Relaxed point defects in Li2Mg2SiTeS4 (Imm2)

Each is one defect in a periodic cell, named by the atoms that it adds and removes. Nearby atoms may have rearranged, and its site needn't be the most stable one. Unless it was free, the lattice is the bulk crystal's, which may come from another functional.

Li in place of one Te atom (Li11Mg10S20Si5Te4, charge -1), loosely relaxed in r2SCAN:
50
Lattice="0 7.9256 -5.8889 9.6843 1.9814 -2.9445 0 -3.9628 -11.7778" pbc="T T T"
Li 7.537 3.848 -17.401
Mg 3.801 3.932 -17.413
S 7.928 5.984 -16.069
S 3.972 1.985 -15.968
S 7.933 1.961 -15.925
Si 9.674 -1.816 -14.707
Li 2.138 1.914 -14.454
Mg 5.892 1.957 -14.476
Mg 5.868 5.894 -14.512
Li 2.716 6.009 -14.043
Te 9.668 7.964 -13.266
S 1.788 4.012 -13.09
S 5.69 3.961 -13.095
S 1.779 -0.008 -13.02
S 5.848 -0.017 -13.045
Li 9.574 -0.049 -12.893
Si 0.009 4.006 -11.931
Si 0.025 -0.196 -11.712
Mg 3.819 -0.028 -11.616
Li 7.523 4.019 -11.573
Mg 3.864 3.928 -11.498
Li 7.46 7.924 -11.473
Li 6.949 0.076 -11.015
Te 0.018 2.094 -10.347
S 4.049 1.924 -10.159
S 3.938 -1.973 -10.147
S 7.906 2.041 -10.087
S 3.962 5.924 -10.127
S 7.882 5.916 -10.082
Si 9.681 5.929 -8.96
Li 2.195 2.022 -8.63
Mg 5.821 2.01 -8.501
Mg 5.826 5.949 -8.537
Li 2.189 5.961 -8.507
Te 9.683 7.843 -7.38
S 5.671 -0.049 -7.215
S 5.707 7.922 -7.152
S 1.784 0.045 -7.147
S 1.795 3.933 -7.138
S 5.699 3.972 -7.138
S 1.773 7.894 -7.127
Si 0.004 0.041 -5.999
Mg 3.869 0.029 -5.56
Mg 3.834 3.974 -5.571
Li 7.471 3.95 -5.5
Te 0.004 1.974 -4.39
S 7.914 1.935 -4.212
S 3.99 1.993 -4.186
Mg 5.92 1.956 -2.682
Li 2.22 1.954 -2.568

Li in place of one Te atom (Li11Mg10S20Si5Te4, charge -3), loosely relaxed in r2SCAN:
50
Lattice="0 7.9256 -5.8889 9.6843 1.9814 -2.9445 0 -3.9628 -11.7778" pbc="T T T"
Li 7.646 4.026 -17.478
Mg 3.861 4.027 -17.399
S 7.918 2.069 -16.059
S 7.955 6.114 -16.116
S 4.056 2.067 -15.941
Si 9.673 -1.144 -14.887
Li 2.093 2.123 -14.534
Mg 5.941 5.936 -14.486
Mg 6.015 2.01 -14.449
S 1.903 0.086 -13.196
S 1.858 4.122 -13.122
S 5.971 0.012 -12.993
S 5.914 3.997 -13.034
Li 8.583 -0.647 -12.491
Si 0.078 -0.719 -12.289
Si 0.082 3.703 -11.844
Mg 3.802 0.001 -11.628
Li 7.865 3.799 -11.619
Mg 3.898 4.015 -11.602
Li 7.58 8.009 -11.438
Li 6.737 0.231 -10.738
S 4.014 1.981 -10.19
Te 0.018 5.877 -10.236
S 4.02 -1.892 -10.114
S 3.985 5.942 -10.093
S 7.94 5.868 -10.13
Te 0.117 -0.065 -9.876
S 7.853 2.106 -9.795
Li 2 1.82 -8.719
Li 2.064 -1.742 -8.611
Mg 5.896 6.006 -8.598
Mg 5.729 2.082 -8.415
Li 2.155 6.058 -8.44
S 5.714 0.003 -7.169
S 1.799 3.896 -7.168
S 5.614 4.089 -7.154
S 5.747 7.984 -7.196
S 1.812 0.074 -6.885
Si 0.022 3.994 -5.976
Si 0.005 -0.001 -5.766
Mg 3.783 4.061 -5.564
Li 7.411 4.096 -5.627
Mg 3.904 0.03 -5.525
Te 0.024 5.992 -4.577
Te 0.01 2.049 -4.31
S 7.912 2.168 -4.31
S 4.077 2.059 -4.226
Li 2.302 2.032 -2.68
Mg 5.996 2.021 -2.728
S 1.854 0.201 -1.208

Li in place of one Te atom (Li11Mg10S20Si5Te4, charge +2, atomic moments summing to 0.4 μB), loosely relaxed in r2SCAN:
50
Lattice="0 7.9256 -5.8889 9.6843 1.9814 -2.9445 0 -3.9628 -11.7778" pbc="T T T"
Mg 3.851 3.923 -17.364
Li 7.42 3.891 -17.418
S 7.99 5.992 -16.087
S 3.993 1.964 -15.972
S 7.902 1.922 -15.869
Li 0.109 4.41 -14.884
Li 2.237 1.959 -14.468
Mg 5.811 5.949 -14.524
Mg 5.745 1.981 -14.338
Te 9.648 8.001 -13.214
S 1.767 4.028 -13.091
S 5.719 4.02 -13.096
S 1.796 -0.04 -12.979
S 5.815 -0.023 -13.019
Si 0.014 0.49 -12.169
Si 0.022 4.097 -11.888
Mg 3.941 -0.004 -11.465
Mg 3.943 3.991 -11.464
Li 7.423 4 -11.476
Li 7.362 7.92 -11.497
Li 7.179 0.146 -11.18
Te 0.026 2.088 -10.288
S 4.011 1.991 -10.156
S 3.884 -1.995 -10.128
S 7.888 2.067 -10.062
S 7.873 5.946 -10.101
S 3.941 5.968 -10.126
Si 9.674 2.038 -8.955
Si 9.669 5.87 -9.025
Si 9.653 9.807 -8.946
Li 2.321 2.007 -8.517
Mg 5.805 2.016 -8.517
Mg 5.789 5.937 -8.546
Li 2.219 5.956 -8.518
Li 2.77 -1.818 -8.098
Te 9.664 3.974 -7.328
Te 9.668 7.801 -7.343
S 5.623 -0.027 -7.234
S 1.781 3.958 -7.152
S 5.682 3.974 -7.154
S 5.677 7.905 -7.157
S 1.771 0.079 -7.117
S 1.769 7.924 -7.072
Mg 3.855 0.057 -5.556
Li 7.451 3.889 -5.63
Mg 3.849 3.959 -5.584
S 3.967 2.01 -4.181
S 7.867 1.97 -4.148
Li 2.174 1.886 -2.694
Mg 5.809 1.953 -2.627

Li in place of one Te atom (Li11Mg10S20Si5Te4, charge -2, atomic moments summing to 0.5 μB), loosely relaxed in r2SCAN:
50
Lattice="0 7.9256 -5.8889 9.6843 1.9814 -2.9445 0 -3.9628 -11.7778" pbc="T T T"
Mg 3.89 3.98 -17.378
Li 7.657 4.005 -17.402
Te 0.061 2.222 -16.31
S 7.96 6.111 -16.073
S 7.948 1.965 -16.031
S 4.055 2.034 -15.9
Mg 5.916 5.912 -14.494
Mg 6.023 1.969 -14.415
Li 2.133 2.107 -14.445
S 1.874 -0.005 -13.138
S 1.843 4.116 -13.072
S 5.973 -0.036 -12.963
S 5.928 3.976 -13.037
Li 8.456 -0.784 -12.488
Si 0.052 -3.245 -12.164
Si 0.078 -0.804 -12.222
Si 0.077 3.777 -11.77
Mg 3.813 -0.048 -11.586
Li 7.875 3.877 -11.637
Mg 3.915 3.997 -11.604
Li 7.535 7.996 -11.529
Li 6.804 0.278 -10.715
S 3.979 1.964 -10.198
Te 0.017 5.996 -10.248
S 3.973 -1.951 -10.097
S 4.015 5.946 -10.133
S 7.938 5.977 -10.123
Te 0.055 -0.241 -9.823
S 7.845 2.221 -9.797
Li 1.976 1.864 -8.739
Mg 5.884 6.009 -8.599
Li 2.089 -1.752 -8.529
Li 2.197 6.01 -8.55
Mg 5.698 2.097 -8.438
S 5.702 0.004 -7.222
S 1.789 3.986 -7.151
S 5.599 4.092 -7.165
S 5.783 7.96 -7.159
S 1.914 8.059 -7.209
S 1.804 0.169 -6.901
Si 0.012 4.148 -5.995
Si 0 0.117 -5.782
Li 7.394 4.062 -5.665
Mg 3.911 0.029 -5.564
Mg 3.796 4.062 -5.559
S 7.9 2.119 -4.326
Te 0.012 2.193 -4.323
S 4.104 2.046 -4.248
Li 2.32 2.035 -2.739
Mg 5.954 1.987 -2.7

Li in place of one Si atom (Li11Mg10S20Si4Te5, charge -2, atomic moments summing to 0.6 μB), loosely relaxed in r2SCAN:
50
Lattice="0 7.9256 -5.8889 9.6843 1.9814 -2.9445 0 -3.9628 -11.7778" pbc="T T T"
Mg 3.993 3.873 -17.361
Li 7.707 4.046 -17.401
S 4.099 1.925 -15.905
S 7.949 2.084 -15.941
S 7.933 6.023 -15.933
Li 2.225 1.92 -14.432
Mg 5.941 1.92 -14.359
Mg 5.839 5.908 -14.403
Te 9.67 0.181 -13.132
Te 9.668 7.954 -13.138
S 5.721 -0.055 -12.999
S 1.809 -0.016 -12.963
S 5.779 3.931 -12.999
S 1.822 4.002 -13.008
Si 0.041 4.042 -11.871
Si 0.023 0.014 -11.816
Mg 3.872 -0.07 -11.458
Li 7.526 0.089 -11.482
Mg 3.894 3.936 -11.472
Li 7.544 3.957 -11.424
Li 7.355 7.981 -11.428
Te 0.031 2.074 -10.277
S 4.009 -2.05 -10.075
S 3.968 1.94 -10.101
S 4.001 5.919 -10.1
S 7.839 2.008 -9.952
S 7.911 5.928 -10.044
Si 9.632 2.025 -8.841
Li 2.167 -1.913 -8.564
Li 2.192 1.885 -8.528
Mg 5.765 1.981 -8.459
Mg 5.846 5.98 -8.517
Li 2.304 5.847 -8.431
S 5.6 -0.04 -7.153
S 5.549 3.999 -7.175
Te 9.58 4.012 -7.247
S 1.811 3.808 -7.116
S 5.889 7.943 -7.128
S 1.741 0.006 -7.007
S 1.969 7.613 -6.915
Si 0.033 3.971 -5.99
Li 7.274 4.012 -5.551
Mg 3.814 0.021 -5.503
Mg 3.805 3.906 -5.485
Te 0.25 6.045 -4.623
S 7.531 2.043 -4.422
S 3.757 1.944 -4.067
Li 9.482 2.305 -3.36
Mg 5.845 1.977 -2.747
Li 2.102 1.759 -2.38

Mg in place of one S atom (Li10Mg11S19Si5Te5, charge +2), loosely relaxed in r2SCAN:
50
Lattice="0 7.9256 -5.8889 9.6843 1.9814 -2.9445 0 -3.9628 -11.7778" pbc="T T T"
Te 9.654 3.938 -19.019
Mg 3.839 3.972 -17.545
Li 7.44 3.974 -17.329
S 7.806 5.92 -15.977
S 7.85 1.951 -15.925
S 3.912 2.105 -15.926
Li 2.361 0.548 -15.068
Si 9.619 1.97 -14.773
Mg 5.87 1.937 -14.39
Mg 3.21 3.961 -14.413
Mg 5.926 6.009 -14.324
Te 9.599 4.03 -13.312
Te 9.621 7.85 -13.341
S 5.733 0.014 -12.996
S 5.265 3.933 -13.008
S 1.765 -0.105 -12.894
Si 0.153 3.961 -12.252
Mg 3.88 -0.05 -11.534
Li 7.477 3.977 -11.464
Li 7.487 -0.03 -11.41
Li 7.531 7.949 -11.442
Mg 4.004 3.878 -10.914
Te 0.005 -1.979 -10.172
S 7.78 2.003 -10.051
S 7.829 5.954 -10.062
S 3.952 -2.106 -10.001
S 3.869 6.018 -9.955
S 3.806 1.733 -9.882
Li 2.363 -0.634 -9.099
Si 9.569 1.974 -8.917
Si 9.588 5.953 -8.907
Li 1.976 5.972 -8.544
Mg 5.816 5.995 -8.505
Mg 5.8 1.889 -8.413
Li 1.928 2.105 -8.409
Te 9.568 3.96 -7.293
S 5.692 3.973 -7.183
S 5.728 7.982 -7.172
S 1.7 4.052 -7.072
S 1.719 7.87 -7.063
S 5.637 -0.03 -6.982
S 1.724 0.113 -7
Mg 3.833 4.007 -5.732
Li 7.428 3.941 -5.549
Mg 3.75 0.104 -5.45
S 7.871 1.988 -4.112
S 3.808 2.209 -4.107
Si 9.636 1.969 -2.97
Mg 5.785 2.034 -2.652
Li 2.025 1.833 -2.558

Mg in place of one S atom (Li10Mg11S19Si5Te5, charge +4), loosely relaxed in r2SCAN:
50
Lattice="0 7.9256 -5.8889 9.6843 1.9814 -2.9445 0 -3.9628 -11.7778" pbc="T T T"
Te 9.537 3.959 -19.045
Mg 3.825 3.976 -17.468
Li 7.325 4.025 -17.259
S 7.844 1.968 -15.91
S 7.879 5.972 -15.947
S 3.867 2.127 -15.83
Li 2.046 1.098 -14.807
Si 9.624 1.952 -14.766
Si 9.646 -1.943 -14.732
Mg 3.255 4.066 -14.379
Mg 5.86 1.92 -14.342
Mg 5.979 5.969 -14.284
Te 9.617 4.035 -13.318
S 5.782 -0.037 -13.007
S 1.786 -0.104 -12.857
S 5.267 3.934 -12.92
Si 0.239 3.796 -12.371
Mg 3.945 -0.088 -11.548
Li 7.509 -0.021 -11.423
Li 7.431 3.876 -11.44
Li 7.587 7.929 -11.23
Mg 3.755 3.66 -11.046
Te 0.387 5.838 -10.571
S 2.813 5.88 -10.451
Te 0.015 -1.963 -10.139
S 7.937 5.865 -10.067
S 4.037 -2.086 -9.972
S 7.808 1.932 -9.954
S 3.859 1.648 -9.836
Li 2.34 -0.597 -9.231
Si 9.657 2.112 -8.999
Si 9.682 5.944 -8.876
Li 1.972 2.224 -8.485
Mg 5.821 1.855 -8.337
Mg 6.467 5.89 -8.095
Li 2.378 5.996 -8.095
Te 9.606 3.964 -7.247
S 5.641 7.886 -7.197
S 1.736 0.267 -7.149
S 5.581 3.943 -7.135
S 1.813 4.034 -6.967
S 1.739 7.96 -7.022
S 5.818 -0.095 -6.897
Mg 3.744 0.188 -5.642
Li 7.375 3.911 -5.495
Mg 3.838 3.977 -5.485
S 3.896 2.025 -4.104
S 7.897 2.007 -4.107
Li 2.123 1.919 -2.558
Mg 5.833 1.971 -2.642

Mg in place of one S atom (Li10Mg11S19Si5Te5, charge +3, atomic moments summing to 0.5 μB), loosely relaxed in r2SCAN:
50
Lattice="0 7.9256 -5.8889 9.6843 1.9814 -2.9445 0 -3.9628 -11.7778" pbc="T T T"
Te 9.681 3.969 -19.023
Mg 3.866 3.961 -17.642
Li 7.447 3.953 -17.348
S 7.873 1.964 -15.961
S 4.011 2.067 -16.024
S 7.632 5.922 -15.918
Li 2.379 0.57 -15.131
Si 9.623 1.947 -14.803
Si 9.41 5.957 -14.808
Mg 3.448 3.907 -14.604
Mg 5.923 1.904 -14.417
Mg 5.779 6.052 -14.258
Te 9.567 3.963 -13.216
Te 9.598 7.925 -13.234
S 5.75 0.015 -13.003
S 5.276 3.91 -13.011
S 1.766 -0.047 -12.917
Mg 3.882 -0.02 -11.569
Li 7.483 -0.011 -11.422
Li 7.423 3.974 -11.42
Li 7.47 7.962 -11.354
Mg 4.042 3.866 -10.884
Te 0.001 -1.987 -10.197
S 3.944 -2.1 -10.069
S 7.784 1.983 -10.054
S 7.862 5.959 -10.068
S 3.88 6.012 -9.967
S 3.811 1.719 -9.885
Li 2.322 -0.676 -9.125
Si 9.562 2.015 -8.922
Si 9.61 5.96 -8.901
Li 2.051 5.943 -8.503
Mg 5.837 5.996 -8.526
Mg 5.806 1.883 -8.417
Li 1.999 2.087 -8.353
Te 9.576 3.978 -7.294
S 5.716 3.97 -7.222
S 5.78 7.99 -7.213
S 1.72 4.042 -7.067
S 1.724 7.88 -7.106
S 1.72 0.071 -6.994
S 5.631 0.005 -6.94
Mg 3.87 3.953 -5.77
Li 7.424 3.94 -5.574
Mg 3.735 0.114 -5.423
S 7.885 2.012 -4.126
S 3.808 2.213 -4.102
Si 9.654 1.97 -2.997
Mg 5.799 2.047 -2.674
Li 2.033 1.868 -2.557

Mg in place of one Te atom (Li10Mg11S20Si5Te4, charge +2), loosely relaxed in r2SCAN:
50
Lattice="0 7.9256 -5.8889 9.6843 1.9814 -2.9445 0 -3.9628 -11.7778" pbc="T T T"
Li 7.406 3.687 -17.262
Mg 3.799 3.877 -17.28
S 7.887 5.916 -16.192
S 3.955 1.941 -15.915
S 7.994 1.814 -15.71
Si 9.646 6.004 -15.007
Mg 5.961 5.944 -14.639
Mg 5.844 1.951 -14.39
Li 2.202 1.987 -14.346
Li 3.612 5.95 -13.364
Te 9.552 7.964 -13.367
Te 9.674 4.141 -13.314
S 1.69 4.199 -13.284
S 5.542 4.065 -13.159
S 1.776 0.016 -12.954
S 5.788 -0.036 -13.009
Si 0.121 -0.162 -11.573
Mg 3.859 0.003 -11.575
Li 7.403 4.074 -11.627
Li 7.308 7.827 -11.601
Li 7.476 0.044 -11.471
Mg 3.8 3.868 -11.465
S 7.818 2.04 -10.208
S 3.893 5.952 -10.229
S 3.711 -1.965 -10.051
S 3.913 1.928 -10.129
S 7.82 5.955 -10.086
Mg 1.41 -1.449 -9.393
Si 9.585 9.393 -9.198
Si 9.584 2.002 -9.08
Si 9.627 5.878 -9.019
Li 2.124 5.927 -8.657
Mg 5.762 1.979 -8.578
Li 2.137 2.122 -8.595
Mg 5.717 5.914 -8.553
Te 9.651 3.911 -7.416
S 5.509 -0.093 -7.281
S 1.709 0.006 -7.294
Te 9.623 7.82 -7.304
S 5.675 3.931 -7.168
S 1.755 4.017 -7.131
S 5.618 7.854 -7.082
S 1.69 7.961 -7.059
Mg 3.844 3.983 -5.578
Li 7.453 4.028 -5.575
Mg 3.813 0.128 -5.533
S 7.799 1.923 -4.161
S 3.934 2.028 -4.15
Li 2.114 2.093 -2.645
Mg 5.73 1.916 -2.534

Mg in place of one Te atom (Li10Mg11S20Si5Te4, charge -2), loosely relaxed in r2SCAN:
50
Lattice="0 7.9256 -5.8889 9.6843 1.9814 -2.9445 0 -3.9628 -11.7778" pbc="T T T"
Li 7.62 3.832 -17.394
Mg 3.798 3.919 -17.375
S 7.871 1.872 -15.957
S 7.904 5.925 -15.968
S 3.964 1.974 -15.921
Si 9.68 5.874 -14.756
Mg 5.844 5.855 -14.453
Li 2.056 1.901 -14.447
Mg 5.898 1.932 -14.432
Te 9.667 7.917 -13.206
S 1.842 -0.094 -13.058
S 5.862 -0.038 -12.978
S 5.691 3.924 -13.026
S 1.776 3.964 -13.002
Mg 9.629 -0.145 -12.688
Si 0.014 -3.351 -12.023
Si 0.026 -0.699 -11.963
Mg 3.81 -0.056 -11.561
Li 7.599 3.995 -11.555
Mg 3.845 3.897 -11.451
Li 7.485 7.906 -11.435
Li 7.083 0.049 -10.996
Te 0.01 1.905 -10.39
S 3.897 -2.001 -10.078
S 4.005 1.897 -10.104
S 3.949 5.912 -10.093
S 7.884 2.042 -9.993
S 7.877 5.902 -10.043
Si 9.682 1.995 -8.86
Si 9.667 5.967 -8.873
Li 2.095 2.01 -8.612
Mg 5.792 1.979 -8.47
Li 2.168 5.926 -8.468
Mg 5.832 5.957 -8.529
Li 2.589 -1.933 -8.118
Te 9.678 7.947 -7.436
Te 9.681 3.943 -7.284
S 5.68 -0.075 -7.171
S 5.627 3.972 -7.161
S 1.839 7.954 -7.178
S 1.792 0.056 -7.056
S 1.778 3.918 -7.086
S 5.718 7.912 -7.106
Li 7.398 3.954 -5.589
Mg 3.87 0.009 -5.532
Mg 3.807 3.978 -5.548
S 7.889 2.01 -4.261
S 4.075 1.985 -4.193
Li 2.287 1.954 -2.654
Mg 5.97 1.947 -2.637

Mg in place of one Te atom (Li10Mg11S20Si5Te4, charge +1, atomic moments summing to 0.5 μB), relaxed in r2SCAN:
50
Lattice="0 7.9256 -5.8889 9.6843 1.9814 -2.9445 0 -3.9628 -11.7778" pbc="T T T"
Mg 3.791 3.895 -17.374
Li 7.461 3.683 -17.345
S 7.874 5.906 -16.183
S 3.97 1.969 -15.957
S 7.97 1.828 -15.726
Si 9.631 5.989 -14.991
Mg 5.953 5.938 -14.619
Li 2.169 1.929 -14.422
Mg 5.821 1.96 -14.401
Li 3.553 5.943 -13.411
Te 9.557 7.966 -13.372
S 1.689 4.126 -13.263
Te 9.657 4.116 -13.305
S 5.521 4.063 -13.143
S 1.771 -0.016 -12.954
S 5.743 -0.021 -13.012
Si 0.094 -0.164 -11.613
Mg 3.833 -0.005 -11.553
Li 7.388 4.077 -11.603
Li 7.454 0.024 -11.494
Mg 3.77 3.873 -11.451
Li 7.361 7.951 -11.498
S 7.787 2.019 -10.213
S 3.864 5.948 -10.204
S 3.708 -1.983 -10.051
S 3.908 1.927 -10.115
S 7.826 5.97 -10.104
Mg 1.314 -1.721 -9.543
Si 9.582 1.988 -9.115
Si 9.634 5.944 -9.009
Si 9.668 9.891 -8.823
Mg 5.76 1.976 -8.561
Li 2.115 2.073 -8.585
Mg 5.741 5.927 -8.566
Li 2.09 5.989 -8.581
Te 9.677 3.899 -7.451
S 1.663 -0.093 -7.388
S 5.535 -0.096 -7.252
Te 9.654 7.813 -7.288
S 5.692 3.94 -7.17
S 1.757 4 -7.158
S 1.744 7.937 -7.067
S 5.654 7.885 -7.129
Mg 3.83 3.991 -5.602
Mg 3.803 0.111 -5.537
Li 7.47 3.942 -5.526
S 3.949 2.031 -4.176
S 7.886 1.976 -4.085
Li 2.156 1.992 -2.595
Mg 5.819 1.95 -2.606

Mg in place of one Te atom (Li10Mg11S20Si5Te4, charge -1, atomic moments summing to 0.3 μB), loosely relaxed in r2SCAN:
50
Lattice="0 7.9256 -5.8889 9.6843 1.9814 -2.9445 0 -3.9628 -11.7778" pbc="T T T"
Mg 3.816 3.927 -17.363
Li 7.544 3.931 -17.408
S 7.961 2.005 -16.017
S 4.001 1.974 -15.913
S 7.865 5.881 -15.894
Si 9.628 -1.872 -14.785
Mg 5.969 1.994 -14.492
Li 2.151 1.958 -14.414
Mg 5.757 5.871 -14.391
Mg 8.88 -0.039 -13.096
S 1.892 -0.011 -13.013
S 6.187 -0.033 -13.036
S 5.733 3.904 -13.021
S 1.796 3.984 -13.023
Si 0.017 3.945 -11.874
Si 0.062 -0.188 -11.815
Mg 3.94 -0.039 -11.578
Mg 3.865 3.93 -11.475
Li 7.574 3.955 -11.52
Li 7.478 7.809 -11.493
Li 7.098 0.027 -10.813
Te 0.072 1.99 -10.311
Te 0.006 5.928 -10.264
S 3.912 -1.974 -10.112
S 4.102 1.908 -10.141
S 3.982 5.905 -10.072
S 7.895 2.063 -9.961
S 7.899 5.871 -10.036
Li 2.245 1.947 -8.582
Li 2.051 -1.944 -8.545
Li 2.205 5.929 -8.469
Mg 5.841 5.937 -8.498
Mg 5.833 2.015 -8.431
S 5.68 -0.04 -7.157
S 1.811 0.005 -7.073
S 1.812 3.9 -7.1
S 5.688 3.982 -7.084
S 1.788 7.886 -7.09
S 5.704 7.929 -7.129
Si 0.016 3.919 -5.974
Si 0.03 0.006 -5.94
Mg 3.865 -0.011 -5.529
Li 7.486 3.935 -5.517
Mg 3.834 3.962 -5.522
Te 0.014 5.884 -4.436
S 7.889 1.851 -4.301
Te 0.031 1.957 -4.329
S 3.994 1.978 -4.145
Mg 5.951 1.903 -2.714
Li 2.231 1.934 -2.547

Si in place of one S atom (Li10Mg10S19Si6Te5, charge -2), loosely relaxed in r2SCAN:
50
Lattice="0 7.9256 -5.8889 9.6843 1.9814 -2.9445 0 -3.9628 -11.7778" pbc="T T T"
Si 0.135 4.017 -17.49
Li 7.546 4.017 -17.403
Mg 3.942 3.926 -17.349
S 4.196 1.915 -16.055
S 7.946 1.974 -16.061
S 7.551 5.938 -15.916
Te 0.437 2.428 -15.471
Si 9.513 5.952 -15.1
Mg 5.993 1.988 -14.456
Mg 5.706 5.923 -14.298
Li 2.773 1.723 -14.216
Si 1.589 3.986 -13.541
Te 9.62 4.008 -13.322
Te 9.645 7.893 -13.294
S 1.852 -0.125 -12.995
S 5.7 0.024 -13.049
S 5.723 3.897 -13.005
Si 0.019 0.042 -11.942
Mg 3.717 3.882 -11.636
Li 7.514 3.905 -11.465
Mg 3.869 -0.03 -11.45
Li 7.463 -0.034 -11.446
Li 7.516 7.924 -11.413
Te 0.02 -1.761 -10.2
S 7.818 5.881 -10.156
S 3.969 -2.001 -10.1
S 3.906 1.964 -10.105
S 3.878 5.855 -10.142
S 7.858 1.949 -10.049
Si 9.641 2 -8.896
Si 9.567 6.178 -8.855
Li 2.195 -1.667 -8.608
Li 2.089 2.077 -8.55
Mg 5.812 5.869 -8.63
Mg 5.777 1.946 -8.545
Li 2.127 5.885 -8.496
Te 9.611 3.951 -7.322
S 5.7 3.916 -7.167
S 5.761 7.855 -7.196
S 5.661 0.013 -7.079
S 1.766 0.119 -7.062
S 1.741 3.963 -7.08
S 1.833 7.892 -6.983
Li 7.487 3.839 -5.551
Mg 3.807 3.911 -5.639
Mg 3.799 -0.015 -5.526
S 3.974 1.972 -4.154
S 8.019 1.914 -3.911
Li 2.112 1.867 -2.659
Mg 5.841 1.961 -2.591

Si in place of one S atom (Li10Mg10S19Si6Te5, charge -1, atomic moments summing to 0.4 μB), loosely relaxed in r2SCAN:
50
Lattice="0 7.9256 -5.8889 9.6843 1.9814 -2.9445 0 -3.9628 -11.7778" pbc="T T T"
Mg 3.912 3.982 -17.344
Li 7.513 4.018 -17.326
Te 0.109 1.957 -16.064
S 4.128 1.964 -16.055
S 7.917 1.977 -15.955
S 7.662 5.961 -15.868
Si 9.601 5.923 -14.991
Li 2.379 1.672 -14.563
Mg 5.881 2.036 -14.392
Mg 5.74 5.954 -14.311
Si 1.769 3.826 -13.293
Te 9.668 3.965 -13.251
Te 9.612 7.936 -13.227
S 1.814 -0.086 -12.97
S 5.712 0.043 -13.035
S 5.765 3.969 -12.964
Si 0.007 -0.001 -11.875
Mg 3.877 0.044 -11.454
Mg 3.798 3.993 -11.517
Li 7.451 -0.042 -11.433
Li 7.533 3.953 -11.438
Li 7.473 7.974 -11.442
Te 0.024 -1.955 -10.205
S 3.993 -1.948 -10.108
S 3.951 2.01 -10.072
S 7.879 1.968 -10.059
S 3.946 5.951 -10.05
S 7.866 5.956 -10.078
Si 9.652 1.964 -8.917
Si 9.649 5.962 -8.94
Li 2.258 -1.79 -8.589
Li 2.154 2.002 -8.54
Mg 5.805 1.965 -8.53
Li 2.132 5.928 -8.54
Mg 5.817 5.943 -8.521
Te 9.641 3.959 -7.327
S 5.748 3.944 -7.155
S 1.776 0.041 -7.069
S 5.653 0.035 -7.082
S 1.776 3.959 -7.106
S 1.82 7.896 -7.057
S 5.757 7.935 -7.149
Si 0.06 7.917 -5.895
Mg 3.882 3.945 -5.622
Mg 3.818 0.014 -5.51
Li 7.481 3.937 -5.528
S 3.955 2.015 -4.157
S 7.941 1.971 -4.057
Li 2.153 1.922 -2.621
Mg 5.822 2.007 -2.599

Si in place of one Te atom (Li10Mg10S20Si6Te4, charge -2), loosely relaxed in r2SCAN:
50
Lattice="0 7.9256 -5.8889 9.6843 1.9814 -2.9445 0 -3.9628 -11.7778" pbc="T T T"
Li 7.521 3.947 -17.365
Mg 3.806 3.998 -17.377
Te 0.005 2.042 -16.191
S 3.987 2.006 -15.982
S 7.896 1.98 -15.975
S 7.896 5.948 -15.937
Si 9.671 1.677 -14.756
Li 2.176 1.951 -14.421
Mg 5.887 1.954 -14.432
Mg 5.837 5.922 -14.406
Si 9.659 0.003 -13.217
S 1.767 -0.008 -13.022
S 5.653 0.007 -13.018
S 5.734 3.943 -13.015
S 1.804 3.965 -12.998
Si 0.008 3.903 -11.887
Si 0.005 -3.667 -11.8
Li 7.627 -0.009 -11.643
Mg 3.775 -0.03 -11.478
Mg 3.863 3.94 -11.472
Li 7.55 3.95 -11.484
Li 7.509 7.946 -11.438
Te 0.005 1.917 -10.304
Te 0.008 5.93 -10.266
S 3.99 -1.982 -10.061
S 3.959 1.967 -10.073
S 3.979 5.931 -10.084
S 7.891 1.961 -10.04
S 7.899 5.94 -10.04
Li 2.009 -2.005 -8.701
Li 2.146 1.974 -8.539
Mg 5.819 1.962 -8.521
Li 2.197 5.974 -8.495
Mg 5.829 5.966 -8.507
S 5.704 3.96 -7.156
S 1.802 -0.016 -7.096
S 5.728 -0.015 -7.127
S 1.796 3.965 -7.098
S 1.783 7.935 -7.137
S 5.71 7.95 -7.145
Si 0.005 0.001 -5.996
Si 0.006 4.007 -5.964
Mg 3.868 -0.002 -5.567
Mg 3.868 3.98 -5.561
Li 7.459 3.964 -5.531
Te 0.01 1.984 -4.355
S 4.007 1.985 -4.202
S 7.919 1.981 -4.201
Li 2.262 1.987 -2.575
Mg 5.912 2.02 -2.645

Si in place of one Li atom (Li9Mg10S20Si6Te5, charge +3), loosely relaxed in r2SCAN:
50
Lattice="0 7.9256 -5.8889 9.6843 1.9814 -2.9445 0 -3.9628 -11.7778" pbc="T T T"
Si 7.791 3.988 -17.441
Mg 3.812 3.961 -17.223
S 7.906 2.195 -16.167
S 7.919 5.772 -16.171
Te 0.15 1.997 -16.057
S 3.965 1.944 -15.993
Li 2.376 2.016 -14.288
Mg 5.688 2.039 -14.339
Mg 5.616 5.962 -14.346
Te 9.583 0.125 -13.329
Te 9.563 7.84 -13.333
S 1.833 0.002 -13.101
S 1.855 4.025 -13.092
S 5.703 0.031 -13.039
S 5.704 4.003 -13.006
Si 0.095 0.106 -11.984
Si 0.109 3.93 -11.981
Mg 3.861 0.066 -11.462
Li 7.423 0.09 -11.497
Li 7.417 7.872 -11.472
Mg 3.886 4.04 -11.389
Li 7.455 3.99 -11.44
Te 0.003 2.01 -10.349
S 3.91 -1.939 -10.129
S 3.935 2.025 -10.092
S 7.865 1.998 -10.092
S 3.956 5.999 -9.959
S 7.869 5.959 -9.968
Si 9.66 1.949 -9.003
Si 9.651 5.802 -8.901
Li 2.136 -1.861 -8.58
Li 2.238 2.004 -8.471
Mg 5.781 1.973 -8.53
Mg 5.836 5.801 -8.489
Li 2.087 5.86 -8.539
Te 9.678 3.858 -7.28
S 1.789 0.022 -7.102
S 5.672 0.008 -7.142
S 5.669 3.91 -7.082
S 1.806 7.847 -7.052
S 1.758 3.966 -7.002
S 6.05 7.929 -6.862
Li 7.457 3.89 -5.632
Mg 3.856 -0.014 -5.542
Mg 3.859 3.852 -5.491
S 7.908 1.931 -4.166
S 4.016 1.898 -4.075
Si 9.681 2.068 -3.078
Li 2.205 1.9 -2.611
Mg 5.902 2.072 -2.637
